Relaxed structures: SnSe on MoSSe

In the stack, the two sheets are strained by up to about 3% to share a cell.

The stack (Mo18S18Se36Sn18), relaxed in r2SCAN+rVV10:
90
Lattice="9.808 0 0 3.1062 16.9338 0 0 0 23.5139" pbc="T T F"
S 3.249 1.883 7.006
S 6.525 1.878 6.997
S 9.8 1.876 7.005
S 1.585 4.705 7.003
S 4.859 4.704 7.002
S 8.128 4.705 7
S 3.192 7.528 7.005
S 6.465 7.527 7.011
S 9.723 7.536 7.006
S 4.805 10.348 7.015
S 8.066 10.354 7.02
S 11.335 10.356 7.012
S 3.147 13.169 7.016
S 6.412 13.17 7.019
S 9.678 13.172 7.018
S 4.755 15.991 7.014
S 8.019 15.99 7.009
S 11.3 15.985 7.009
Mo 0.01 -0.001 8.527
Mo 3.275 0.005 8.525
Mo 1.611 2.825 8.523
Mo 4.882 2.821 8.514
Mo 8.159 2.818 8.509
Mo 3.215 5.642 8.515
Mo 6.486 5.641 8.52
Mo 9.752 5.649 8.515
Mo 4.822 8.461 8.524
Mo 8.086 8.469 8.533
Mo 11.355 8.468 8.52
Mo 3.163 11.284 8.528
Mo 6.428 11.29 8.537
Mo 9.696 11.292 8.535
Mo 4.775 14.111 8.532
Mo 8.04 14.113 8.533
Mo 11.313 14.108 8.531
Mo 9.658 16.928 8.513
Se 3.256 1.893 10.21
Se 6.532 1.878 10.187
Se 9.794 1.883 10.214
Se 1.583 4.713 10.201
Se 4.857 4.7 10.203
Se 8.129 4.695 10.198
Se 3.185 7.521 10.199
Se 6.46 7.515 10.217
Se 9.728 7.527 10.211
Se 4.798 10.337 10.219
Se 11.338 10.347 10.212
Se 8.066 10.351 10.227
Se 3.146 13.166 10.216
Se 6.412 13.175 10.227
Se 9.683 13.177 10.224
Se 4.756 15.999 10.218
Se 8.029 16.006 10.205
Se 11.299 15.992 10.217
Sn 0.453 0.097 13.573
Sn 6.226 1.997 13.632
Sn 2.242 3.851 13.609
Sn 8.026 5.765 13.594
Sn 4.029 7.642 13.622
Sn 9.815 9.511 13.578
Sn 5.801 11.402 13.585
Sn 11.586 13.279 13.58
Sn 7.559 15.148 13.607
Se 3.062 1.141 13.835
Se 8.846 3.066 13.808
Se 4.847 4.942 13.848
Se 10.656 6.806 13.813
Se 6.639 8.715 13.828
Se 2.617 10.587 13.817
Se 8.41 12.45 13.821
Se 4.384 14.34 13.814
Se 10.16 16.234 13.818
Se 0.149 0.239 16.258
Se 5.952 2.119 16.324
Se 1.94 3.994 16.287
Se 7.737 5.884 16.284
Se 3.721 7.769 16.304
Se 9.522 9.638 16.265
Se 5.499 11.529 16.274
Se 11.29 13.411 16.268
Se 7.281 15.281 16.298
Sn 3.352 1.04 16.526
Sn 9.141 2.929 16.503
Sn 5.133 4.811 16.532
Sn 10.927 6.693 16.508
Sn 6.918 8.576 16.515
Sn 2.898 10.46 16.512
Sn 8.696 12.335 16.51
Sn 4.677 14.216 16.511
Sn 10.466 16.101 16.509
